Relaxed structures from a DFT study of SiCl4 adsorbed on bare bixbyite In2O3(111)

They can include metastable forms and reference structures, such as a clean host or a free molecule. Learned potentials proposed many of the starting structures, and made any amorphous part.

A slab (Cl4In48O72Si), relaxed in r2SCAN+rVV10 with the first 40 atoms held:
125
Lattice="14.3236 0 0 -7.1618 12.4046 0 0 0 29" pbc="T T F"
O -0.072 6.263 5
O 1.769 9.211 5
O -1.705 9.331 5
O 3.417 6.011 5.369
O -3.668 6.436 5.37
O 0.243 12.359 5.369
O 10.505 0.03 5.508
O 8.788 2.981 5.468
O 1.933 3.287 5.507
O 5.347 3.3 5.468
O 7.343 6.12 5.468
O 9.039 9.083 5.508
In -0.003 8.268 5.784
In 6.966 1.944 5.857
In 9.152 5.06 5.857
In 5.36 5.396 5.857
In -1.804 5.543 5.966
In 3.259 8.071 5.965
In -1.462 11.191 5.966
In 10.611 2.016 6.104
In 3.6 2.203 6.105
In 1.517 5.307 6.093
In 7.268 8.181 6.105
In -3.327 8.433 6.094
In 1.802 11.065 6.093
In 0.326 2.225 6.333
In -5.4 11.005 6.333
In 5.066 11.575 6.333
O 1.904 0.682 6.372
O 12.775 1.308 6.37
O 6.798 10.41 6.373
O 5.116 0.781 6.595
O 11.085 4.04 6.595
O 5.277 7.579 6.595
O -0.346 4.232 6.854
O 3.665 9.989 6.854
O -3.326 10.585 6.854
O 1.596 7.308 7.069
O -1.633 7.364 7.07
O 0.03 10.133 7.069
O 7.219 2.2 7.957
O 5.455 5.05 7.957
O 8.807 5.152 7.959
O 10.518 1.814 8.234
O 3.47 2.385 8.233
O 7.49 8.2 8.234
O 1.927 4.866 8.371
O -3.915 8.294 8.368
O 1.976 11.643 8.369
O 0.307 1.988 8.469
O -5.598 11.138 8.467
O 5.28 11.679 8.467
In 2.044 0.824 8.827
In 5.348 1.289 8.754
In 12.581 1.358 8.834
In 10.528 3.986 8.754
In 5.602 7.122 8.753
In 6.851 10.217 8.823
In -0.004 4.134 8.976
In 7.16 4.133 8.972
In -3.583 10.334 8.974
In 3.576 10.335 8.973
In 1.736 6.91 9.118
In -2.05 7.443 9.119
In 0.307 10.456 9.123
In 8.716 1.144 9.191
In 3.79 4.28 9.188
In 8.971 6.976 9.191
O -0.313 6.28 9.486
O 1.878 8.991 9.486
O -1.571 9.53 9.481
O -1.936 3.399 9.582
O 5.182 9.028 9.572
O -3.255 12.376 9.574
O 6.829 0.072 9.712
O 10.85 5.88 9.713
O 3.8 6.451 9.708
O 5.511 3.115 9.985
O 8.866 3.219 9.989
O 7.1 6.068 9.988
O 1.625 0.902 10.878
O 12.718 0.956 10.885
O 7.127 10.54 10.874
O 0.339 4.036 11.099
O -3.843 10.082 11.092
O 3.496 10.682 11.089
O 3.233 4.224 11.349
O 9.043 0.694 11.351
O 9.201 7.483 11.351
In -0.33 6.045 11.621
O 1.543 6.964 11.593
O -1.91 7.584 11.584
In 2.091 9.103 11.626
In -1.764 9.667 11.617
O 0.361 10.277 11.552
In 7.054 0.088 11.845
In 10.72 6.064 11.842
In 3.708 6.247 11.836
In 5.361 9.602 11.836
In -3.844 12.239 11.846
In -1.525 2.959 11.859
In 11.053 0.191 11.988
In 1.796 2.723 11.982
In 8.621 9.479 11.978
In 8.96 2.871 12.089
In 5.163 3.208 12.084
In 7.353 6.322 12.088
In 7.155 12.401 12.164
O -1.938 4.98 12.447
O 3.83 8.228 12.419
O -1.893 11.594 12.42
O 6.972 2.156 12.482
O 8.974 4.967 12.485
O 5.531 5.285 12.481
O 3.66 1.832 12.584
O 10.9 2.253 12.592
O 6.918 8.313 12.581
O -5.464 11.34 12.947
O 0.065 2.001 12.951
O 5.384 11.45 12.953
Cl 2.628 10.275 14.55
Cl -0.453 9.057 14.667
Cl 0.104 12.345 14.929
Si 0.795 10.497 15.39
Cl 0.927 10.296 17.385

A slab (Cl4In48O72Si), relaxed in r2SCAN+rVV10 with the first 40 atoms held:
125
Lattice="14.3236 0 0 -7.1618 12.4046 0 0 0 29" pbc="T T F"
O -0.072 6.263 5
O 1.769 9.211 5
O -1.705 9.331 5
O 3.417 6.011 5.369
O -3.668 6.436 5.37
O 0.243 12.359 5.369
O 10.505 0.03 5.508
O 8.788 2.981 5.468
O 1.933 3.287 5.507
O 5.347 3.3 5.468
O 7.343 6.12 5.468
O 9.039 9.083 5.508
In -0.003 8.268 5.784
In 6.966 1.944 5.857
In 9.152 5.06 5.857
In 5.36 5.396 5.857
In -1.804 5.543 5.966
In 3.259 8.071 5.965
In -1.462 11.191 5.966
In 10.611 2.016 6.104
In 3.6 2.203 6.105
In 1.517 5.307 6.093
In 7.268 8.181 6.105
In -3.327 8.433 6.094
In 1.802 11.065 6.093
In 0.326 2.225 6.333
In -5.4 11.005 6.333
In 5.066 11.575 6.333
O 1.904 0.682 6.372
O 12.775 1.308 6.37
O 6.798 10.41 6.373
O 5.116 0.781 6.595
O 11.085 4.04 6.595
O 5.277 7.579 6.595
O -0.346 4.232 6.854
O 3.665 9.989 6.854
O -3.326 10.585 6.854
O 1.596 7.308 7.069
O -1.633 7.364 7.07
O 0.03 10.133 7.069
O 7.218 2.2 7.957
O 5.453 5.052 7.959
O 8.803 5.152 7.957
O 10.518 1.813 8.234
O 3.472 2.385 8.234
O 7.488 8.202 8.235
O 1.932 4.864 8.369
O -3.917 8.294 8.368
O 1.978 11.642 8.371
O 0.308 1.987 8.467
O -5.598 11.138 8.468
O 5.281 11.68 8.469
In 2.045 0.825 8.825
In 5.35 1.289 8.755
In 12.581 1.36 8.831
In 10.527 3.986 8.753
In 5.601 7.125 8.755
In 6.85 10.218 8.831
In -0.002 4.133 8.973
In 7.159 4.134 8.973
In -3.583 10.333 8.973
In 3.578 10.336 8.975
In 1.738 6.907 9.116
In -2.051 7.441 9.12
In 0.306 10.455 9.122
In 8.716 1.144 9.191
In 3.792 4.28 9.192
In 8.969 6.976 9.19
O -0.31 6.276 9.475
O 1.882 8.99 9.478
O -1.574 9.535 9.474
O -1.935 3.401 9.58
O 5.181 9.03 9.581
O -3.253 12.376 9.576
O 6.832 0.071 9.714
O 10.843 5.878 9.709
O 3.802 6.453 9.714
O 5.51 3.116 9.988
O 8.865 3.218 9.988
O 7.1 6.07 9.989
O 1.63 0.907 10.877
O 12.725 0.961 10.882
O 7.128 10.542 10.882
O 0.34 4.034 11.095
O -3.84 10.087 11.095
O 3.491 10.684 11.097
O 9.049 0.695 11.35
O 3.236 4.227 11.354
O 9.2 7.487 11.351
O -1.916 7.573 11.541
O 0.353 10.259 11.547
In -0.332 6.041 11.61
O 1.542 6.959 11.581
In 2.086 9.098 11.614
In -1.767 9.661 11.614
In 7.066 0.089 11.847
In 10.719 6.062 11.836
In 3.706 6.254 11.843
In -3.838 12.243 11.838
In -1.522 2.962 11.858
In 5.354 9.608 11.856
In 11.061 0.197 11.983
In 1.799 2.727 11.983
In 8.622 9.482 11.983
In 8.96 2.875 12.089
In 5.167 3.209 12.089
In 7.353 6.326 12.089
In -0.001 0 12.163
O -1.937 4.981 12.447
O 3.811 8.239 12.443
O -1.882 11.603 12.419
O 6.976 2.157 12.479
O 8.973 4.971 12.482
O 5.53 5.291 12.482
O 3.66 1.834 12.594
O 10.903 2.258 12.587
O 6.915 8.317 12.584
O 0.07 2.004 12.953
O -5.455 11.346 12.951
O 5.39 11.463 12.951
Cl -1.668 9.177 14.568
Cl 0.445 11.777 14.751
Cl -2.842 12.236 15.358
Si -1.296 10.981 15.485
Cl -0.925 10.538 17.421

A slab (Cl4In48O72Si), relaxed in r2SCAN+rVV10 with the first 40 atoms held:
125
Lattice="14.3236 0 0 -7.1618 12.4046 0 0 0 29" pbc="T T F"
O -0.072 6.263 5
O 1.769 9.211 5
O -1.705 9.331 5
O 3.417 6.011 5.369
O -3.668 6.436 5.37
O 0.243 12.359 5.369
O 10.505 0.03 5.508
O 8.788 2.981 5.468
O 1.933 3.287 5.507
O 5.347 3.3 5.468
O 7.343 6.12 5.468
O 9.039 9.083 5.508
In -0.003 8.268 5.784
In 6.966 1.944 5.857
In 9.152 5.06 5.857
In 5.36 5.396 5.857
In -1.804 5.543 5.966
In 3.259 8.071 5.965
In -1.462 11.191 5.966
In 10.611 2.016 6.104
In 3.6 2.203 6.105
In 1.517 5.307 6.093
In 7.268 8.181 6.105
In -3.327 8.433 6.094
In 1.802 11.065 6.093
In 0.326 2.225 6.333
In -5.4 11.005 6.333
In 5.066 11.575 6.333
O 1.904 0.682 6.372
O 12.775 1.308 6.37
O 6.798 10.41 6.373
O 5.116 0.781 6.595
O 11.085 4.04 6.595
O 5.277 7.579 6.595
O -0.346 4.232 6.854
O 3.665 9.989 6.854
O -3.326 10.585 6.854
O 1.596 7.308 7.069
O -1.633 7.364 7.07
O 0.03 10.133 7.069
O 7.216 2.2 7.958
O 5.453 5.05 7.959
O 8.806 5.154 7.958
O 10.517 1.814 8.233
O 3.47 2.386 8.234
O 7.491 8.2 8.233
O 1.928 4.868 8.372
O -3.914 8.297 8.371
O 1.976 11.644 8.365
O 0.307 1.987 8.469
O -5.597 11.139 8.467
O 5.282 11.679 8.466
In 2.045 0.825 8.829
In 5.347 1.29 8.755
In 12.58 1.358 8.833
In 10.527 3.987 8.755
In 5.602 7.121 8.753
In 6.851 10.216 8.823
In -0.003 4.134 8.976
In 7.159 4.134 8.974
In -3.582 10.337 8.975
In 3.577 10.335 8.97
In 1.736 6.911 9.12
In -2.05 7.443 9.119
In 0.307 10.456 9.119
In 8.714 1.145 9.187
In 3.789 4.28 9.194
In 8.972 6.977 9.192
O -0.313 6.28 9.484
O 1.875 8.994 9.489
O -1.569 9.533 9.482
O -1.936 3.399 9.58
O 5.182 9.026 9.573
O -3.255 12.377 9.58
O 6.825 0.064 9.711
O 10.849 5.882 9.714
O 3.8 6.453 9.714
O 5.51 3.116 9.989
O 8.864 3.223 9.986
O 7.1 6.07 9.989
O 1.626 0.904 10.879
O 12.717 0.954 10.884
O 7.128 10.536 10.874
O 0.338 4.034 11.098
O -3.84 10.089 11.097
O 3.502 10.683 11.08
O 9.036 0.696 11.332
O 3.232 4.226 11.355
O 9.202 7.486 11.352
In -0.33 6.043 11.619
O 1.543 6.965 11.587
O -1.909 7.586 11.581
In 2.094 9.11 11.628
In -1.764 9.668 11.617
O 0.359 10.268 11.577
In 7.054 0.087 11.843
In 10.719 6.064 11.843
In 3.703 6.252 11.843
In 5.358 9.598 11.835
In -1.528 2.958 11.855
In -3.84 12.239 11.857
In 11.039 0.191 11.983
In 1.796 2.725 11.985
In 8.621 9.48 11.981
In 8.957 2.871 12.087
In 5.164 3.207 12.091
In 7.353 6.321 12.089
In 14.321 -0.001 12.151
O -1.938 4.979 12.443
O 3.819 8.237 12.437
O -1.883 11.592 12.44
O 6.974 2.148 12.479
O 8.972 4.968 12.481
O 5.529 5.288 12.481
O 3.659 1.832 12.582
O 10.898 2.254 12.581
O 6.916 8.312 12.585
O -5.467 11.341 12.948
O 5.392 11.452 12.941
O 0.062 2.001 12.953
Cl 2.577 11.315 14.362
Cl 5.299 9.598 15.401
Cl 12.394 0.6 15.573
Si 4.218 11.274 15.653
Cl 3.345 11.154 17.486

A slab (Cl4In48O72Si), relaxed in r2SCAN+rVV10 with the first 40 atoms held:
125
Lattice="14.3236 0 0 -7.1618 12.4046 0 0 0 29" pbc="T T F"
O -0.072 6.263 5
O 1.769 9.211 5
O -1.705 9.331 5
O 3.417 6.011 5.369
O -3.668 6.436 5.37
O 0.243 12.359 5.369
O 10.505 0.03 5.508
O 8.788 2.981 5.468
O 1.933 3.287 5.507
O 5.347 3.3 5.468
O 7.343 6.12 5.468
O 9.039 9.083 5.508
In -0.003 8.268 5.784
In 6.966 1.944 5.857
In 9.152 5.06 5.857
In 5.36 5.396 5.857
In -1.804 5.543 5.966
In 3.259 8.071 5.965
In -1.462 11.191 5.966
In 10.611 2.016 6.104
In 3.6 2.203 6.105
In 1.517 5.307 6.093
In 7.268 8.181 6.105
In -3.327 8.433 6.094
In 1.802 11.065 6.093
In 0.326 2.225 6.333
In -5.4 11.005 6.333
In 5.066 11.575 6.333
O 1.904 0.682 6.372
O 12.775 1.308 6.37
O 6.798 10.41 6.373
O 5.116 0.781 6.595
O 11.085 4.04 6.595
O 5.277 7.579 6.595
O -0.346 4.232 6.854
O 3.665 9.989 6.854
O -3.326 10.585 6.854
O 1.596 7.308 7.069
O -1.633 7.364 7.07
O 0.03 10.133 7.069
O 7.222 2.196 7.957
O 5.455 5.051 7.959
O 8.808 5.152 7.959
O 10.517 1.814 8.233
O 3.473 2.384 8.233
O 7.489 8.202 8.234
O 1.929 4.866 8.366
O -3.915 8.297 8.371
O 1.978 11.641 8.371
O 0.308 1.988 8.467
O -5.597 11.139 8.468
O 5.28 11.678 8.467
In 2.046 0.826 8.83
In 5.35 1.29 8.755
In 12.581 1.36 8.827
In 10.528 3.988 8.754
In 5.6 7.125 8.756
In 6.851 10.218 8.829
In -0.002 4.135 8.974
In 7.161 4.133 8.974
In -3.584 10.337 8.975
In 3.578 10.334 8.975
In 1.738 6.906 9.117
In -2.05 7.443 9.119
In 0.307 10.454 9.118
In 8.717 1.142 9.192
In 3.794 4.28 9.188
In 8.97 6.978 9.193
O -0.313 6.282 9.485
O 1.873 8.991 9.484
O -1.57 9.533 9.484
O -1.935 3.402 9.578
O 5.181 9.03 9.58
O -3.252 12.377 9.579
O 6.829 0.063 9.714
O 10.847 5.883 9.715
O 3.799 6.459 9.713
O 5.524 3.109 9.988
O 8.868 3.216 9.989
O 7.102 6.071 9.987
O 1.626 0.905 10.879
O 12.715 0.957 10.874
O 7.128 10.539 10.88
O 0.336 4.038 11.095
O -3.842 10.091 11.098
O 3.489 10.679 11.097
O 3.244 4.216 11.318
O 9.042 0.687 11.35
O 9.201 7.489 11.354
In -0.335 6.042 11.619
O 1.541 6.954 11.59
O -1.912 7.586 11.583
In 2.09 9.092 11.618
In -1.767 9.668 11.618
O 0.358 10.26 11.584
In 7.052 0.086 11.843
In 10.716 6.065 11.844
In 3.697 6.239 11.848
In -3.841 12.243 11.849
In -1.527 2.958 11.854
In 5.353 9.603 11.856
In 11.058 0.193 11.982
In 1.794 2.737 11.982
In 8.619 9.483 11.986
In 8.959 2.871 12.089
In 5.168 3.21 12.09
In 7.35 6.326 12.088
In 14.317 0 12.153
O -1.943 4.978 12.444
O 3.814 8.229 12.44
O -1.885 11.593 12.445
O 6.978 2.145 12.486
O 8.969 4.968 12.482
O 5.53 5.29 12.473
O 3.659 1.834 12.576
O 10.899 2.253 12.584
O 6.916 8.316 12.586
O 0.058 1.997 12.943
O 5.387 11.458 12.948
O -5.463 11.346 12.957
Cl 2.176 4.408 14.518
Cl 5.096 3.065 15.317
Cl 2.301 1.22 15.486
Si 3.114 3.027 15.737
Cl 2.848 3.673 17.631

A slab (Cl4In48O72Si), relaxed in r2SCAN+rVV10 with the first 40 atoms held:
125
Lattice="14.3236 0 0 -7.1618 12.4046 0 0 0 29" pbc="T T F"
O -0.072 6.263 5
O 1.769 9.211 5
O -1.705 9.331 5
O 3.417 6.011 5.369
O -3.668 6.436 5.37
O 0.243 12.359 5.369
O 10.505 0.03 5.508
O 8.788 2.981 5.468
O 1.933 3.287 5.507
O 5.347 3.3 5.468
O 7.343 6.12 5.468
O 9.039 9.083 5.508
In -0.003 8.268 5.784
In 6.966 1.944 5.857
In 9.152 5.06 5.857
In 5.36 5.396 5.857
In -1.804 5.543 5.966
In 3.259 8.071 5.965
In -1.462 11.191 5.966
In 10.611 2.016 6.104
In 3.6 2.203 6.105
In 1.517 5.307 6.093
In 7.268 8.181 6.105
In -3.327 8.433 6.094
In 1.802 11.065 6.093
In 0.326 2.225 6.333
In -5.4 11.005 6.333
In 5.066 11.575 6.333
O 1.904 0.682 6.372
O 12.775 1.308 6.37
O 6.798 10.41 6.373
O 5.116 0.781 6.595
O 11.085 4.04 6.595
O 5.277 7.579 6.595
O -0.346 4.232 6.854
O 3.665 9.989 6.854
O -3.326 10.585 6.854
O 1.596 7.308 7.069
O -1.633 7.364 7.07
O 0.03 10.133 7.069
O 7.206 2.217 7.947
O 8.804 5.175 7.946
O 5.451 5.05 7.953
O 10.526 1.818 8.231
O 3.476 2.386 8.229
O 7.486 8.21 8.235
O 1.923 4.867 8.379
O -3.923 8.289 8.355
O 1.982 11.639 8.351
O 0.281 1.969 8.479
O -5.606 11.137 8.476
O 5.285 11.678 8.474
In 5.599 7.111 8.739
In 2.054 0.833 8.793
In 5.361 1.278 8.774
In 10.532 3.989 8.754
In 6.85 10.217 8.807
In 12.558 1.334 8.899
In -0.007 4.124 8.985
In 7.157 4.15 8.968
In -3.58 10.327 8.963
In 3.575 10.355 8.979
In 8.69 1.16 9.131
In 1.74 6.924 9.127
In -2.05 7.438 9.114
In 0.304 10.458 9.128
In 3.788 4.278 9.19
In 8.972 6.976 9.185
O -1.589 9.52 9.447
O -0.311 6.272 9.483
O 1.935 9.006 9.505
O -1.94 3.361 9.629
O 5.185 9.021 9.552
O -3.263 12.371 9.564
O 6.826 0.062 9.73
O 10.857 5.879 9.711
O 3.805 6.449 9.711
O 5.508 3.125 9.98
O 8.863 3.284 9.961
O 7.095 6.087 9.985
O 1.656 0.95 10.838
O 7.058 10.564 10.901
O 12.646 0.857 10.988
O 0.332 4.03 11.111
O -3.841 10.087 11.078
O 3.622 10.694 11.146
O 9.064 0.782 11.165
O 9.197 7.499 11.341
O 3.235 4.223 11.35
O 0.344 10.218 11.426
In -0.33 6.046 11.621
O 1.54 6.975 11.589
O -1.915 7.584 11.57
In -1.763 9.668 11.587
In 2.097 9.144 11.67
In 5.358 9.487 11.744
In 10.723 6.075 11.842
In 3.687 6.234 11.839
In -3.777 12.257 11.82
In 7.191 0.03 11.937
In -1.55 2.952 11.891
In 0.069 0.047 12.034
In 1.81 2.745 11.988
In 8.63 9.494 11.965
In 10.878 0.205 12.088
In 8.944 2.895 12.053
In 5.195 3.193 12.085
In 7.356 6.317 12.086
O -1.939 4.983 12.447
O 3.818 8.217 12.421
O -1.841 11.585 12.407
O 6.996 2.146 12.457
O 8.978 4.988 12.479
O 5.531 5.289 12.466
O 3.668 1.838 12.574
O 10.874 2.276 12.607
O 6.925 8.326 12.573
O 0.066 1.981 12.933
O -5.449 11.379 12.868
O 5.463 11.405 13.208
Cl 1.859 11.688 13.768
Si 5.461 11.296 14.829
Cl 4.356 9.694 15.408
Cl 11.845 0.602 15.597
Cl 7.328 11.054 15.573

A slab (Cl4In48O72Si), relaxed in r2SCAN+rVV10 with the first 40 atoms held:
125
Lattice="14.3236 0 0 -7.1618 12.4046 0 0 0 29" pbc="T T F"
O -0.072 6.263 5
O 1.769 9.211 5
O -1.705 9.331 5
O 3.417 6.011 5.369
O -3.668 6.436 5.37
O 0.243 12.359 5.369
O 10.505 0.03 5.508
O 8.788 2.981 5.468
O 1.933 3.287 5.507
O 5.347 3.3 5.468
O 7.343 6.12 5.468
O 9.039 9.083 5.508
In -0.003 8.268 5.784
In 6.966 1.944 5.857
In 9.152 5.06 5.857
In 5.36 5.396 5.857
In -1.804 5.543 5.966
In 3.259 8.071 5.965
In -1.462 11.191 5.966
In 10.611 2.016 6.104
In 3.6 2.203 6.105
In 1.517 5.307 6.093
In 7.268 8.181 6.105
In -3.327 8.433 6.094
In 1.802 11.065 6.093
In 0.326 2.225 6.333
In -5.4 11.005 6.333
In 5.066 11.575 6.333
O 1.904 0.682 6.372
O 12.775 1.308 6.37
O 6.798 10.41 6.373
O 5.116 0.781 6.595
O 11.085 4.04 6.595
O 5.277 7.579 6.595
O -0.346 4.232 6.854
O 3.665 9.989 6.854
O -3.326 10.585 6.854
O 1.596 7.308 7.069
O -1.633 7.364 7.07
O 0.03 10.133 7.069
O 8.8 5.178 7.943
O 7.214 2.204 7.953
O 5.465 5.056 7.95
O 10.526 1.822 8.23
O 3.469 2.379 8.241
O 7.493 8.2 8.224
O 1.973 11.64 8.338
O 1.924 4.865 8.388
O -3.921 8.293 8.361
O 0.294 1.987 8.478
O -5.604 11.151 8.469
O 5.287 11.687 8.475
In 10.506 4.001 8.732
In 2.035 0.831 8.833
In 5.362 1.268 8.785
In 5.604 7.13 8.75
In 6.844 10.203 8.791
In 12.565 1.346 8.856
In 0.001 4.132 8.973
In 7.163 4.142 8.969
In -3.591 10.334 8.973
In 3.568 10.341 8.976
In 1.742 6.923 9.127
In -2.046 7.439 9.118
In 0.301 10.46 9.129
In 8.705 1.145 9.161
In 3.814 4.291 9.16
In 8.971 6.981 9.186
O -0.31 6.25 9.511
O 1.9 8.991 9.491
O -1.599 9.525 9.451
O -1.949 3.412 9.557
O 5.184 9.032 9.563
O -3.292 12.39 9.607
O 10.855 5.883 9.712
O 3.809 6.461 9.698
O 6.83 0.062 9.754
O 5.519 3.119 9.976
O 8.87 3.277 9.967
O 7.1 6.081 9.986
O 7.146 10.499 10.838
O 1.566 0.954 10.913
O 12.74 1.008 10.954
O -3.841 10.092 11.099
O 3.529 10.69 11.082
O 9.11 0.776 11.203
O 0.282 3.936 11.151
O 3.27 4.257 11.292
O 9.204 7.497 11.34
O 0.334 10.21 11.436
In -0.313 6.05 11.649
O 1.554 6.952 11.586
O -1.905 7.584 11.58
In -1.763 9.677 11.595
In -1.679 3.015 11.731
In 2.101 9.149 11.656
In 10.719 6.091 11.84
In 3.721 6.267 11.832
In 5.352 9.596 11.839
In 1.891 2.793 11.885
In -3.797 12.241 11.863
In 7.224 0.01 11.968
In 8.633 9.472 11.983
In 7.145 12.317 12.035
In 8.956 2.874 12.061
In 5.226 3.197 12.078
In 7.359 6.323 12.087
In 10.957 0.149 12.156
O -1.936 4.991 12.443
O 3.819 8.239 12.437
O -1.841 11.596 12.421
O 7.005 2.137 12.468
O 8.986 4.981 12.474
O 5.537 5.284 12.471
O 3.665 1.853 12.552
O 10.892 2.275 12.625
O 6.922 8.317 12.576
O -5.468 11.37 12.912
O 5.441 11.454 12.937
O 0.083 1.983 13.157
Cl 1.847 11.68 13.816
Cl 1.439 4.18 14.52
Si 0.253 2.453 14.68
Cl -1.488 2.98 15.538
Cl 1.258 1.133 15.813
